Relaxed surfaces of CsIr2As2 (I4/mmm)

Miller indices refer to the conventional cell with roughly a = 4.0 Å, c = 14.4 Å. A slab's termination, or an adsorbate's site, needn't be the most stable one. Unless it was free, the lattice is the bulk crystal's, which may come from another functional.

A (001) slab with Cs beyond the crystal's formula (As4Cs3Ir4), relaxed in r2SCAN:
11
Lattice="4.034 0 0 0 4.034 0 0 0 31.188" pbc="T T F"
Cs 0 0 8.443
As 2.017 2.017 10.507
Ir 2.017 0 11.887
Ir 0 2.017 11.887
As 0 0 13.271
Cs 2.017 2.017 15.594
As 0 0 17.917
Ir 2.017 0 19.301
Ir 0 2.017 19.301
As 2.017 2.017 20.681
Cs 0 0 22.745

A (001) slab with As2Ir2 beyond the crystal's formula (As4CsIr4), relaxed in r2SCAN:
9
Lattice="4.034 0 0 0 4.034 0 0 0 26.5383" pbc="T T F"
As 0 0 8.189
Ir 2.017 0 9.574
Ir 0 2.017 9.574
As 2.017 2.017 10.935
Cs 0 0 13.269
As 2.017 2.017 15.603
Ir 2.017 0 16.964
Ir 0 2.017 16.964
As 0 0 18.35
